Relaxed surfaces of ZnVS3 (C2221)

Miller indices refer to the conventional cell with roughly a = 4.8 Å, b = 18.0 Å, c = 4.7 Å. A slab's termination, or an adsorbate's site, needn't be the most stable one. Unless it was free, the lattice is the bulk crystal's, which may come from another functional.

A (131) slab (48 S, 16 V and 16 Zn atoms), relaxed in r2SCAN+rVV10 with the first 26 atoms held:
80
Lattice="6.7409 0 0 2.5887 20.6453 0 0 0 26.3366" pbc="T T F"
V 1.82 7.615 11.241
V 3.114 17.938 11.241
V 2.08 2.022 11.962
V 3.375 12.344 11.962
Zn 6.608 9.691 12.118
Zn 7.902 20.013 12.118
Zn 3.773 9.449 12.551
Zn 5.067 19.771 12.551
S 2.08 3.781 12.946
S 3.635 7.218 12.944
S 3.375 14.104 12.946
S 4.93 17.54 12.944
S 0.525 0.419 12.99
S 1.82 10.742 12.99
S 7.006 7.577 13.145
S 8.3 17.9 13.145
S 3.896 0.779 13.192
S 5.451 4.215 13.189
S 5.19 11.101 13.192
S 6.745 14.538 13.189
V 5.451 5.975 14.173
V 6.745 16.297 14.173
V 5.711 0.381 14.894
V 7.006 10.704 14.894
Zn 3.498 8.05 15.051
Zn 4.792 18.372 15.051
S 4.773 7.751 7.415
S 6.068 18.074 7.416
S 3.935 0.863 7.572
S 5.229 11.186 7.573
V 4.99 9.253 8.73
V 6.285 19.577 8.73
Zn 2.603 2.119 8.921
Zn 3.896 12.445 8.919
Zn 5.468 1.089 9.491
Zn 6.762 11.411 9.491
S 0.582 2.394 9.901
S 6.891 9.055 9.915
S 1.876 12.716 9.902
S 8.186 19.378 9.915
S 4.72 5.764 10.04
S 6.013 16.086 10.04
S 3.343 9.326 10.163
S 4.638 19.65 10.163
S 4.045 2.592 10.598
S 1.216 5.613 10.635
S 5.338 12.914 10.596
S 2.51 15.935 10.635
V 5.936 4.352 10.884
V 7.229 14.674 10.883
Zn 7.289 7.826 15.488
Zn 8.583 18.149 15.488
S 7.206 5.585 15.841
S 8.5 15.908 15.841
S 5.773 2.131 15.886
S 5.411 9.156 15.929
S 7.067 12.454 15.886
S 6.706 19.478 15.929
S 2.531 2.838 15.97
S 3.825 13.161 15.97
S 1.995 9.477 16.111
S 3.289 19.799 16.111
S 4.083 6.064 16.259
S 5.377 16.386 16.259
V 2.294 4.697 16.711
V 3.588 15.02 16.711
Zn 4.939 7.832 17.834
Zn 6.234 18.155 17.834
V 1.381 9.362 18.406
V 2.676 19.685 18.406
S 2.217 4.454 18.839
S 3.511 14.777 18.839
S 6.755 0.948 19.08
Zn 1.877 6.614 19.112
S 8.048 11.271 19.079
Zn 3.171 16.936 19.112
S 6.695 7.788 19.287
S 3.277 8.379 19.271
S 7.989 18.111 19.287
S 4.572 18.702 19.271

A (131) slab (48 S, 16 V and 16 Zn atoms), relaxed in r2SCAN+rVV10 with the first 34 atoms held:
80
Lattice="6.7409 0 0 2.5887 20.6453 0 0 0 25.5692" pbc="T T F"
Zn 5.067 4.049 10.801
Zn 6.361 14.371 10.801
S 4.93 1.817 11.194
S 3.114 5.342 11.241
S 4.669 8.704 11.197
S 6.224 12.14 11.194
S 4.408 15.664 11.241
S 5.963 19.027 11.197
S 1.559 2.177 11.396
S 6.485 5.701 11.442
S 1.299 9.137 11.44
S 2.854 12.5 11.396
S 7.779 16.024 11.442
S 2.593 19.46 11.44
V 6.745 0.574 12.424
V 8.039 10.897 12.424
V 1.559 5.303 13.145
V 2.854 15.626 13.145
Zn 4.792 2.65 13.302
Zn 6.087 12.972 13.302
Zn 1.957 2.408 13.734
Zn 3.251 12.73 13.734
S 1.82 0.177 14.127
S 1.559 7.063 14.13
S 3.114 10.499 14.127
S 2.854 17.386 14.13
S 6.745 3.701 14.173
S 8.039 14.023 14.173
S 5.19 0.536 14.328
S 6.485 10.859 14.328
S 3.375 4.06 14.375
S 4.93 7.497 14.372
S 4.669 14.383 14.375
S 6.224 17.819 14.372
S 0.991 3.775 8.054
Zn 5.858 4.873 8.058
S 5.109 6.981 8.121
S 2.286 14.098 8.054
Zn 7.153 15.196 8.058
S 6.403 17.303 8.121
S 3.857 9.862 8.339
S 5.151 20.184 8.339
Zn 2.704 5.22 8.38
S 1.603 7.329 8.434
Zn 3.999 15.542 8.38
S 2.897 17.652 8.434
S 4.194 3.529 8.573
S 5.489 13.852 8.573
S 5.892 10.082 8.671
S 7.186 20.404 8.671
V 3.475 7.695 9.578
V 4.769 18.018 9.578
V 6.446 7.924 9.84
V 7.74 18.246 9.84
Zn 1.21 4.241 10.314
Zn 2.505 14.564 10.314
V 3.09 0.59 10.36
V 4.384 10.913 10.36
V 4.927 9.278 15.301
V 6.222 19.601 15.301
V 5.284 3.539 16.124
V 6.579 13.862 16.124
Zn 1.809 1.176 16.316
Zn 3.103 11.499 16.316
Zn 5.527 0.773 16.756
Zn 6.822 11.096 16.756
S 5.267 5.341 16.989
S 6.562 15.664 16.989
S 6.522 8.875 17.083
S 7.817 19.197 17.083
S 3.73 2.196 17.156
S 3.497 9.341 17.234
S 5.025 12.519 17.156
S 4.792 19.663 17.234
S 6.961 2.436 17.316
S 8.255 12.759 17.316
S 1.959 6.051 17.378
S 3.253 16.373 17.377
V 1.75 8.058 17.596
V 3.045 18.38 17.595
